Relaxed structures from a DFT study of these cases:
- an O vacancy with added 2 F near the interface of amorphous Al2O3 on amorphous In3GaZn2O8
- an O vacancy near the interface of amorphous Al2O3 on amorphous In3GaZn2O8

They can include metastable forms and reference structures, such as a clean host or a free molecule. Learned potentials proposed many of the starting structures, and made any amorphous part.

A periodic cell (Al52F2Ga10In30O157Zn20, charge +2), relaxed in r2SCAN:
271
Lattice="11 0 0 0 11 0 0 0 26.1985" pbc="T T T"
O 7.534 9.48 0.24
O 0.328 10.085 0.199
In 8.265 3.504 0.368
In 2.56 3.77 0.605
O 5.569 7.166 0.642
Zn 3.575 0.359 0.743
Zn 6.897 0.222 0.809
O 9.243 5.174 0.99
Ga 5.738 5.269 1.032
O 5.975 3.2 1.147
In 3.487 7.469 1.087
In 9.394 9.132 1.055
O 1.335 7.757 1.15
O 3.861 5.231 1.417
In 0.092 6.064 1.352
Zn 0.048 2.466 1.583
O 9.189 2.253 1.738
O 3.274 9.694 1.713
O 3.3 2.051 1.9
Zn 1.341 9.719 1.94
O 1.064 3.999 2.232
O 9.419 7.514 2.395
O 5.842 0.105 2.462
O 0.856 0.836 2.538
O 8.838 10.522 2.576
Zn 8.476 5.721 2.679
In 5.328 2.133 2.775
O 6.54 5.617 2.76
O 3.965 7.295 3.163
Ga 10.334 0.13 3.441
Ga 2.338 1.563 3.445
Zn 4.102 5.187 3.403
In 4.296 9.501 3.529
Zn 8.883 2.706 3.572
O 0.575 6.541 3.565
O 0.249 9.475 3.621
O 7.154 1.978 3.94
O 9.46 4.493 3.983
Ga 10.206 7.771 4.072
O 4.692 3.526 4.22
Zn 2.311 7.157 4.242
In 7.279 10.721 4.17
O 3.511 0.377 4.27
In 0.672 4.473 4.254
O 6.123 8.959 4.293
In 6.396 6.904 4.482
O 9.992 1.424 4.661
O 2.658 5.32 4.812
O 1.772 2.609 4.862
O 8.515 7.096 4.986
O 2.903 8.758 5.209
Zn 1.147 9.529 5.401
In 6.258 2.803 5.62
O 8.782 10.076 5.617
O 6.931 4.861 5.721
O 10.829 8.092 5.858
Zn 4.3 0.447 6.023
O 6.325 0.526 5.993
In 9.014 5.134 5.97
O 5.08 6.79 6.134
In 3.162 3.908 6.168
O 0.131 4.904 6.232
Zn 1.14 1.707 6.485
In 9.434 0.767 6.605
O 4.454 2.325 6.612
In 8.875 8.347 6.848
F 8.039 2.787 6.869
O 0.8 10.743 6.872
Zn 0.443 6.588 7.031
In 3.896 8.205 7.041
Zn 5.838 5.456 7.24
O 10.53 2.328 7.319
O 4.314 10.225 7.547
O 2.075 2.89 7.744
O 9.418 6.413 7.658
O 1.786 7.782 7.819
O 7.102 8.66 7.876
In 6.455 10.734 7.988
O 4.225 4.658 8.076
Ga 0.898 9.471 8.237
O 8.386 0.554 8.41
In 3.943 2.452 8.678
O 6.856 4.916 8.745
O 10.144 9.103 8.787
O 5.933 1.68 8.97
In 7.739 2.72 9.064
In 0.297 3.006 9.115
Zn 8.678 5.56 9.231
O 4.344 7.926 9.151
O 3.231 0.898 9.825
O 9.394 3.808 9.756
Zn 2.348 7.393 9.755
In 6.575 8.045 9.795
O 1.826 9.54 9.832
In 3.989 9.994 9.817
O 10.96 1.112 9.999
In 5.008 5.032 10.104
O 6.103 10.064 10.108
In 9.274 10.991 10.235
Ga 10.179 8.016 10.341
O 1.652 3.799 10.429
O 8.529 7.153 10.398
Zn 1.556 0.353 10.617
O 0.565 6.872 10.567
O 4.352 3.151 10.677
F 6.793 3.645 10.932
O 8.02 1.47 10.993
Zn 5.904 1.749 10.997
O 3.237 6.211 11.033
O 6.05 6.485 11.15
O 9.922 9.461 11.533
Ga 2.791 2.864 11.609
In 1.305 5.359 11.893
In 9.015 2.952 12.046
O 3.761 9.503 11.982
O 2.011 1.326 12.236
Zn 7.875 6.442 12.172
In 4.476 7.411 12.28
O 10.783 3.877 12.491
O 5.297 1.183 12.706
O 6.198 8.533 12.752
Zn 5.506 10.306 12.811
O 2.809 4.159 12.906
O 8.151 4.708 12.887
O 9.991 1.315 13.304
Ga 9.931 8.991 13.333
O 8.687 7.623 13.511
Ga 0.803 1.426 13.601
In 2.467 9.418 13.627
O 0.621 8.373 13.747
O 0.741 5.681 13.991
O 3.389 7.483 13.987
Ga 5.898 2.011 14.208
O 5.654 3.868 14.228
Al 10.898 4.181 14.223
O 7.722 2.422 14.399
Al 7.446 4.226 14.399
Zn 3.823 4.455 14.424
O 1.367 10.944 14.53
In 7.141 8.524 14.63
O 6.352 10.484 14.666
O 0.933 2.855 14.755
O 9.403 9.92 14.861
Al 0.709 7.087 14.966
In 9.153 1.064 15.241
O 9.511 4.398 15.349
O 7.29 5.673 15.474
O 3.085 9.373 15.69
Al 3.638 7.628 15.845
O 5.262 1.586 15.934
O 4.051 5.774 15.917
O 10.191 7.258 15.906
O 5.622 7.687 15.954
Al 8.964 5.984 16.091
O 1.916 6.872 16.193
Al 1.847 10.521 16.239
Al 6.134 0.068 16.305
O 3.024 3.533 16.261
Al 9.763 8.968 16.355
Al 1.242 2.628 16.533
Al 5.745 5.877 16.462
O 10.41 2.035 16.718
Al 2.375 5.195 16.703
O 8.075 8.458 16.657
O 7.82 0.401 16.788
O 2.102 1.133 16.846
O 0.308 9.728 16.913
Al 4.539 2.874 16.964
O 0.677 4.332 17.028
Al 9.774 3.629 17.281
O 5.716 4.193 17.255
O 5.491 9.853 17.401
Al 6.527 8.29 17.517
O 8.892 5.221 17.688
O 8.034 2.912 17.762
O 3.841 7.759 17.854
O 6.586 6.436 18.009
Al 7.248 4.459 18.149
O 2.593 10.258 18.204
Al 7.906 1.264 18.332
O 4.196 2.035 18.447
Al 4.082 9.408 18.354
O 2.549 5.314 18.451
Al 2.542 1.129 18.695
O 1.433 2.579 18.743
Al 0.834 9.639 18.651
Al 2.694 6.977 18.943
O 10.208 3.518 19.128
Al 1.092 4.376 19.056
O 6.461 0.648 19.163
O 1.31 8.02 19.152
O 10.128 9.12 19.23
O 9.311 0.909 19.349
O 6.815 8.585 19.266
O 0.781 0.227 19.523
Al 10.871 1.872 19.479
O 0.048 5.781 19.464
Al 7.194 6.852 19.719
O 7.465 4.756 19.896
Al 9.411 5.054 19.894
Al 10.641 7.472 19.882
Al 5.053 1.583 19.962
O 8.913 6.84 20.035
O 4.514 9.394 20.143
Al 9.451 10.377 20.241
Al 6.362 10.042 20.294
O 3.325 0.914 20.397
O 3.418 6.815 20.538
O 1.828 4.315 20.866
O 5.915 6.438 20.895
O 5.87 2.876 20.962
O 7.954 10.25 21.076
O 0.42 1.923 21.23
Al 6.109 4.676 21.316
Al 4.803 7.808 21.3
Al 0.936 0.213 21.421
O 5.543 0.405 21.384
O 2.065 9.849 21.537
Al 3.775 10.524 21.475
O 9.789 4.659 21.604
Al 2.922 5.51 21.602
O 0.125 7.461 21.607
O 10.405 10.404 21.705
O 6.135 8.833 21.985
Al 1.354 3.103 22.058
O 4.333 4.61 22.207
Al 6.465 1.721 22.281
Al 1.689 8.193 22.384
Al 0.063 5.752 22.5
O 3.593 8.273 22.591
O 8.136 2.273 22.665
O 1.836 6.323 22.743
Al 7.54 9.592 22.659
O 7.154 4.852 22.826
Al 8.77 4.045 22.925
O 2.74 2.424 22.988
O 0.615 4.059 23.295
O 3.954 10.924 23.295
O 0.976 0.435 23.415
Al 10.437 10.023 23.41
Al 4.114 3.418 23.502
O 8.966 8.913 23.467
O 7.017 0.093 23.588
O 5.56 2.4 23.683
O 9.836 5.913 23.781
Al 2.614 0.87 23.861
O 0.722 8.82 23.85
O 4.981 6.435 24.118
Al 8.461 1.444 24.235
Al 6.535 5.76 24.233
Al 4.117 7.905 24.212
Al 5.383 10.8 24.348
Al 9.23 7.393 24.416
O 9.796 0.322 24.558
O 9.299 3.375 24.569
O 7.534 7.117 24.84
O 5.347 9.099 24.827
Al 0.023 3.885 24.923
Al 0.487 0.633 25.344
O 3.988 3.403 25.288
O 2.784 8.041 25.339
O 2.306 0.648 25.542
Al 5.663 2.594 25.584
O 6.577 4.602 25.576
Al 0.996 8.426 25.612
O 7.432 1.78 25.659
O 5.162 0.767 25.833
O 0.41 2.362 25.833
O 10.245 7.769 25.811
Al 6.52 8.207 25.819
O 1.001 4.975 25.928

A periodic cell (Al52F2Ga10In30O157Zn20), relaxed in r2SCAN:
271
Lattice="11 0 0 0 11 0 0 0 26.1985" pbc="T T T"
O 7.546 9.483 0.224
O 0.332 10.082 0.197
In 8.252 3.513 0.391
In 2.567 3.766 0.609
O 5.562 7.179 0.629
Zn 3.589 0.352 0.748
Zn 6.932 0.231 0.808
O 9.249 5.18 0.985
Ga 5.742 5.284 1.032
O 5.987 3.2 1.131
In 3.482 7.472 1.089
O 1.328 7.754 1.141
In 9.399 9.119 1.056
O 3.865 5.233 1.407
In 0.103 6.052 1.368
Zn 0.048 2.461 1.595
O 9.187 2.253 1.736
O 3.278 9.689 1.716
O 3.296 2.048 1.884
Zn 1.346 9.721 1.945
O 1.064 4.006 2.223
O 5.85 0.106 2.432
O 9.439 7.505 2.391
O 0.861 0.83 2.535
O 8.842 10.517 2.56
O 6.556 5.631 2.737
Zn 8.49 5.714 2.691
In 5.34 2.12 2.755
O 3.946 7.285 3.157
Ga 10.334 0.117 3.443
Ga 2.345 1.57 3.447
Zn 4.106 5.185 3.412
In 4.293 9.484 3.546
Zn 8.884 2.7 3.581
O 0.587 6.537 3.565
O 0.255 9.469 3.618
O 7.158 1.968 3.938
O 9.478 4.487 3.984
Ga 10.213 7.762 4.08
O 4.706 3.516 4.158
O 6.15 8.939 4.226
In 7.273 10.722 4.178
O 3.52 0.378 4.256
In 0.684 4.468 4.26
Zn 2.317 7.147 4.274
In 6.419 6.886 4.506
O 9.994 1.418 4.648
O 1.759 2.616 4.847
O 2.673 5.308 4.822
O 8.538 7.089 4.98
O 2.904 8.763 5.207
Zn 1.146 9.527 5.414
In 6.224 2.83 5.594
O 8.787 10.084 5.607
O 6.944 4.869 5.678
O 10.829 8.095 5.857
Zn 4.282 0.476 6.029
O 6.3 0.517 5.981
In 9.025 5.111 5.986
O 5.09 6.821 6.125
O 0.157 4.928 6.231
In 3.089 3.955 6.274
Zn 1.091 1.713 6.468
In 9.412 0.786 6.611
O 4.432 2.362 6.591
F 7.965 2.777 6.867
In 8.88 8.355 6.856
O 0.784 10.741 6.872
Zn 0.433 6.603 7.057
In 3.907 8.209 7.055
Zn 5.843 5.458 7.238
O 10.467 2.377 7.279
O 4.295 10.242 7.546
O 9.408 6.406 7.663
O 2.061 2.823 7.755
O 1.783 7.798 7.815
O 7.104 8.677 7.866
In 6.442 10.745 7.993
O 4.176 4.674 8.062
Ga 0.886 9.492 8.253
O 8.373 0.543 8.411
In 3.935 2.439 8.684
O 6.847 4.901 8.768
O 10.134 9.086 8.784
O 5.927 1.676 8.964
In 7.711 2.746 9.065
In 0.282 2.967 9.091
O 4.377 7.926 9.137
Zn 8.654 5.556 9.25
O 9.389 3.797 9.775
Zn 2.291 7.412 9.764
In 6.55 8.036 9.778
O 1.823 9.517 9.838
In 3.982 9.986 9.822
O 3.255 0.897 9.868
O 10.982 1.048 9.925
In 4.924 5.079 10.059
O 6.099 10.059 10.127
In 9.272 10.996 10.236
Ga 10.146 8.006 10.347
O 1.632 3.775 10.413
O 8.491 7.161 10.404
Zn 1.564 0.34 10.642
O 0.504 6.84 10.568
O 4.359 3.182 10.664
O 8.028 1.458 11.001
Zn 5.892 1.763 10.997
F 6.831 3.615 10.979
O 3.194 6.238 11.024
O 6.013 6.47 11.138
O 9.913 9.455 11.54
Ga 2.794 2.858 11.587
In 1.291 5.328 11.872
In 8.983 2.996 12.018
O 3.732 9.486 11.974
Zn 7.82 6.474 12.19
O 2.012 1.328 12.252
In 4.452 7.413 12.271
O 10.764 3.863 12.503
O 5.298 1.173 12.701
Zn 5.539 10.291 12.731
O 6.197 8.495 12.752
O 2.79 4.143 12.892
O 8.132 4.739 12.916
O 9.983 1.319 13.311
Ga 9.929 8.985 13.338
O 8.693 7.619 13.539
Ga 0.795 1.439 13.598
In 2.471 9.432 13.629
O 0.622 8.383 13.766
O 0.736 5.679 13.993
O 3.384 7.494 13.997
Ga 5.892 1.975 14.211
O 5.62 3.839 14.248
Al 10.893 4.18 14.223
O 7.707 2.427 14.425
Al 7.394 4.219 14.39
Zn 3.795 4.446 14.401
O 1.364 10.954 14.539
In 7.126 8.54 14.617
O 6.359 10.496 14.674
O 0.918 2.854 14.77
O 9.41 9.924 14.869
Al 0.71 7.082 14.967
In 9.155 1.07 15.24
O 9.537 4.397 15.386
O 7.28 5.646 15.494
O 3.076 9.373 15.71
Al 3.63 7.625 15.839
O 4.044 5.765 15.913
O 10.195 7.253 15.918
O 5.263 1.575 15.954
O 5.617 7.68 15.96
Al 8.961 5.981 16.089
O 1.912 6.866 16.202
Al 1.834 10.523 16.239
Al 6.149 0.063 16.309
O 3.019 3.523 16.275
Al 9.761 8.964 16.351
Al 1.237 2.627 16.536
Al 5.734 5.872 16.466
O 10.409 2.03 16.744
Al 2.378 5.189 16.707
O 8.073 8.454 16.658
O 7.831 0.399 16.802
O 2.091 1.13 16.864
O 0.303 9.727 16.924
Al 4.536 2.869 16.968
O 0.686 4.328 17.047
Al 9.776 3.637 17.273
O 5.702 4.193 17.275
O 5.493 9.851 17.406
Al 6.525 8.284 17.514
O 8.886 5.228 17.698
O 8.028 2.918 17.765
O 3.84 7.754 17.862
O 6.578 6.435 18.014
Al 7.244 4.464 18.149
O 2.593 10.262 18.225
Al 7.91 1.272 18.334
Al 4.079 9.405 18.348
O 4.193 2.034 18.459
O 2.558 5.314 18.457
Al 2.538 1.132 18.705
Al 0.834 9.64 18.659
O 1.438 2.585 18.767
Al 2.69 6.976 18.951
O 10.205 3.522 19.126
Al 1.086 4.388 19.053
O 6.462 0.652 19.164
O 1.316 8.027 19.163
O 10.132 9.124 19.245
O 6.813 8.584 19.265
O 9.307 0.919 19.361
O 0.046 5.794 19.441
O 0.773 0.232 19.529
Al 10.869 1.883 19.477
Al 7.194 6.853 19.719
O 7.458 4.758 19.898
Al 9.42 5.07 19.873
Al 10.643 7.471 19.901
Al 5.053 1.582 19.971
O 8.906 6.845 20.037
O 4.514 9.395 20.141
Al 9.455 10.384 20.245
Al 6.361 10.044 20.287
O 3.321 0.916 20.412
O 3.413 6.819 20.55
O 1.825 4.332 20.88
O 5.913 6.44 20.895
O 5.877 2.871 20.97
O 7.952 10.253 21.07
O 0.419 1.931 21.234
Al 6.116 4.676 21.313
Al 4.803 7.81 21.298
Al 0.935 0.222 21.424
O 5.545 0.403 21.383
O 2.054 9.851 21.537
Al 3.768 10.514 21.479
O 9.805 4.671 21.585
Al 2.918 5.522 21.627
O 0.119 7.473 21.617
O 10.396 10.43 21.715
O 6.139 8.832 21.984
Al 1.347 3.117 22.06
O 4.339 4.613 22.206
Al 6.484 1.714 22.289
Al 1.673 8.179 22.377
Al 0.075 5.779 22.483
O 3.595 8.298 22.584
O 8.148 2.303 22.666
Al 7.538 9.604 22.655
O 7.159 4.868 22.825
O 1.852 6.325 22.784
Al 8.798 4.103 22.933
O 2.736 2.437 22.993
O 0.599 4.06 23.3
O 3.954 10.935 23.293
O 0.982 0.445 23.418
Al 10.434 10.029 23.412
Al 4.119 3.422 23.497
O 8.961 8.924 23.467
O 7.01 0.108 23.569
O 5.565 2.406 23.68
O 9.801 5.902 23.752
Al 2.617 0.881 23.862
O 0.722 8.832 23.853
O 4.976 6.449 24.105
Al 8.508 1.51 24.242
Al 6.528 5.772 24.227
Al 4.11 7.917 24.206
Al 5.387 10.811 24.341
Al 9.224 7.394 24.401
O 9.804 0.337 24.56
O 9.306 3.374 24.578
O 7.528 7.128 24.831
O 5.347 9.11 24.819
Al 0.034 3.876 24.933
Al 0.498 0.629 25.348
O 3.993 3.405 25.283
O 2.786 8.056 25.34
O 2.317 0.643 25.542
Al 5.668 2.592 25.578
O 6.579 4.621 25.573
Al 0.995 8.426 25.608
O 7.442 1.788 25.65
O 5.167 0.773 25.825
O 0.421 2.356 25.839
O 10.242 7.769 25.792
Al 6.518 8.218 25.813
O 1.007 4.974 25.926

A periodic cell (Al52F2Ga10In30O157Zn20), relaxed in r2SCAN:
271
Lattice="11 0 0 0 11 0 0 0 26.1985" pbc="T T T"
O 7.524 9.495 0.201
O 0.335 10.086 0.18
In 8.236 3.57 0.354
In 2.538 3.735 0.625
O 5.528 7.176 0.62
Zn 3.608 0.334 0.762
Zn 7.008 0.277 0.815
O 9.217 5.241 0.966
Ga 5.706 5.284 1.036
In 9.389 9.136 1.016
O 5.946 3.227 1.124
In 3.446 7.468 1.093
O 1.296 7.76 1.143
O 3.828 5.222 1.404
In 0.097 6.034 1.385
Zn 0.021 2.419 1.613
O 9.149 2.309 1.692
O 3.246 9.681 1.736
O 3.257 2.029 1.91
Zn 1.307 9.761 1.95
O 1.029 3.974 2.249
O 5.827 0.162 2.369
O 9.42 7.55 2.382
O 8.826 10.589 2.438
O 0.818 0.808 2.563
In 5.287 2.16 2.748
O 6.52 5.648 2.749
Zn 8.451 5.779 2.666
O 3.886 7.246 3.16
Zn 4.043 5.188 3.407
Ga 10.246 0.095 3.488
Ga 2.304 1.537 3.48
Zn 8.82 2.77 3.518
O 0.548 6.497 3.547
In 4.19 9.436 3.597
O 0.248 9.491 3.661
O 7.108 2.022 3.904
O 9.427 4.54 3.973
Ga 10.22 7.778 4.049
In 7.151 10.75 4.068
O 4.646 3.535 4.192
O 6.078 8.939 4.172
O 3.512 0.363 4.287
In 0.622 4.421 4.297
Zn 2.248 7.119 4.289
In 6.369 6.904 4.524
O 9.962 1.517 4.579
O 2.611 5.295 4.84
O 1.733 2.578 4.896
O 8.502 7.145 4.967
O 2.923 8.664 5.246
O 8.702 10.148 5.326
Zn 1.185 9.553 5.463
In 6.194 2.821 5.595
O 6.9 4.874 5.705
O 10.876 8.051 5.808
O 6.311 0.576 5.977
In 8.979 5.212 5.962
Zn 4.154 0.437 6.131
In 3.084 3.896 6.213
O 0.074 4.912 6.275
O 5.209 6.905 6.267
In 9.213 0.911 6.447
Zn 1.218 1.548 6.579
O 4.42 2.341 6.621
In 8.919 8.495 6.747
F 8.08 2.869 6.777
O 1.792 10.703 6.919
F 10.43 10.235 7.038
Zn 0.404 6.61 7.09
In 3.882 8.208 7.136
Zn 5.903 5.442 7.311
O 10.588 2.093 7.393
O 9.371 6.524 7.648
O 4.426 10.216 7.634
O 2.096 2.875 7.782
O 1.746 7.811 7.904
O 4.188 4.718 8.049
O 7.299 8.818 7.994
In 6.468 10.793 7.985
Ga 0.939 9.601 8.239
O 8.372 0.653 8.38
In 3.988 2.556 8.72
O 5.957 1.735 8.918
O 6.894 4.787 8.881
In 7.797 2.755 8.982
In 0.358 3.003 9.095
O 10.273 9.202 9.113
Zn 8.684 5.616 9.231
O 4.465 7.946 9.211
O 9.46 3.853 9.726
Zn 2.192 7.541 9.867
In 6.619 8.146 9.882
O 1.896 9.643 9.862
In 4.01 10.06 9.854
O 3.335 1.046 10.004
In 4.769 5.261 10.021
O 6.119 10.191 10.201
In 9.32 10.995 10.154
O 10.913 1.274 10.297
O 1.798 3.743 10.424
O 8.512 7.161 10.461
Ga 10.155 8.044 10.532
Zn 1.573 0.438 10.677
O 4.623 3.288 10.709
O 0.514 6.878 10.744
Zn 5.936 1.589 10.915
O 7.986 1.627 10.913
O 3.175 6.34 11.052
O 6.024 6.471 11.142
Ga 3.003 2.798 11.576
O 9.78 9.511 11.676
In 1.408 5.301 11.905
In 9.22 2.912 11.952
O 3.769 9.511 12.01
Zn 7.856 6.377 12.191
O 2.126 1.329 12.324
In 4.509 7.453 12.299
O 10.824 3.986 12.513
O 5.335 1.2 12.683
O 7.977 4.525 12.68
O 6.28 8.527 12.701
Zn 5.558 10.311 12.772
O 2.917 4.116 12.864
O 10.041 1.367 13.327
Ga 9.918 8.938 13.409
Ga 0.864 1.436 13.617
O 8.717 7.503 13.595
In 2.475 9.434 13.641
O 0.633 8.358 13.782
O 3.419 7.51 14.008
O 0.908 5.643 14.092
Ga 5.908 1.998 14.209
Al 10.963 4.201 14.244
O 5.67 3.845 14.271
Al 7.487 4.181 14.334
Zn 3.845 4.457 14.405
O 7.721 2.384 14.468
In 7.137 8.502 14.609
O 1.342 10.93 14.56
O 6.361 10.455 14.675
O 0.952 2.852 14.778
O 9.401 9.907 14.905
Al 0.752 7.082 15.004
In 9.172 1.058 15.245
O 9.481 4.437 15.216
O 7.277 5.66 15.401
O 3.092 9.384 15.718
O 5.256 1.558 15.939
O 4.049 5.765 15.909
O 10.225 7.249 15.93
Al 3.653 7.636 15.856
O 5.623 7.673 15.947
Al 8.952 6 16.013
Al 6.154 0.053 16.3
O 3.02 3.525 16.292
O 1.942 6.906 16.256
Al 1.841 10.517 16.257
Al 5.755 5.848 16.419
Al 9.767 8.948 16.39
Al 1.247 2.635 16.549
O 10.406 2.049 16.729
Al 2.381 5.197 16.695
O 8.08 8.409 16.659
O 7.836 0.382 16.806
O 2.088 1.129 16.87
O 0.309 9.726 16.941
Al 4.544 2.859 16.958
O 0.66 4.34 17.018
O 5.72 4.179 17.245
Al 9.772 3.628 17.305
O 5.502 9.844 17.4
Al 6.521 8.268 17.507
O 8.878 5.21 17.609
O 8.035 2.907 17.782
O 3.868 7.758 17.872
O 6.585 6.415 17.988
Al 7.251 4.463 18.13
O 2.599 10.262 18.228
Al 7.907 1.258 18.336
O 2.548 5.314 18.45
Al 4.09 9.412 18.351
O 4.198 2.033 18.455
Al 2.54 1.137 18.708
Al 0.843 9.644 18.673
O 1.43 2.596 18.752
Al 2.696 6.979 18.938
O 10.2 3.527 19.134
Al 1.087 4.398 19.059
O 6.46 0.642 19.162
O 1.318 8.026 19.167
O 10.134 9.127 19.246
O 6.806 8.571 19.258
O 9.312 0.916 19.36
O 0.035 5.793 19.433
O 0.782 0.242 19.532
Al 10.87 1.884 19.486
Al 7.192 6.84 19.703
O 7.471 4.763 19.881
Al 9.419 5.069 19.9
Al 10.643 7.471 19.897
Al 5.057 1.581 19.969
O 8.905 6.843 20.025
O 4.516 9.401 20.142
Al 9.455 10.384 20.249
Al 6.359 10.037 20.285
O 3.323 0.923 20.411
O 3.411 6.82 20.542
O 1.816 4.339 20.878
O 5.909 6.435 20.88
O 5.882 2.875 20.961
O 7.95 10.248 21.067
O 0.419 1.941 21.236
Al 6.109 4.676 21.31
Al 4.801 7.808 21.295
Al 0.936 0.232 21.437
O 5.547 0.407 21.382
O 2.051 9.858 21.53
Al 3.768 10.519 21.48
O 9.811 4.667 21.595
Al 2.913 5.529 21.623
O 0.113 7.474 21.614
O 10.396 10.44 21.718
O 6.137 8.829 21.978
Al 1.344 3.127 22.066
O 4.332 4.613 22.194
Al 6.477 1.723 22.293
Al 1.668 8.188 22.372
Al 0.072 5.788 22.494
O 3.588 8.304 22.577
O 8.142 2.313 22.672
Al 7.527 9.61 22.654
O 7.153 4.878 22.818
O 1.849 6.332 22.781
Al 8.794 4.12 22.944
O 2.734 2.445 22.99
O 0.603 4.072 23.31
O 3.954 10.942 23.289
O 0.99 0.457 23.419
Al 10.424 10.027 23.413
Al 4.109 3.436 23.5
O 8.951 8.927 23.458
O 7.002 0.112 23.569
O 5.557 2.425 23.675
O 9.775 5.908 23.74
O 0.72 8.841 23.844
Al 2.627 0.893 23.871
O 4.954 6.447 24.081
Al 8.502 1.514 24.242
Al 6.509 5.784 24.217
Al 4.091 7.916 24.203
Al 5.381 10.811 24.349
Al 9.199 7.399 24.395
O 9.802 0.343 24.554
O 9.312 3.381 24.578
O 7.502 7.141 24.823
O 5.323 9.109 24.816
Al 0.041 3.864 24.942
Al 0.507 0.627 25.341
O 3.97 3.407 25.283
O 2.767 8.047 25.338
O 2.327 0.643 25.55
O 7.431 1.811 25.643
Al 5.646 2.593 25.576
O 6.561 4.638 25.564
Al 0.981 8.429 25.606
O 5.154 0.786 25.814
O 0.428 2.349 25.848
O 10.227 7.785 25.768
Al 6.492 8.226 25.818
O 0.994 4.965 25.943
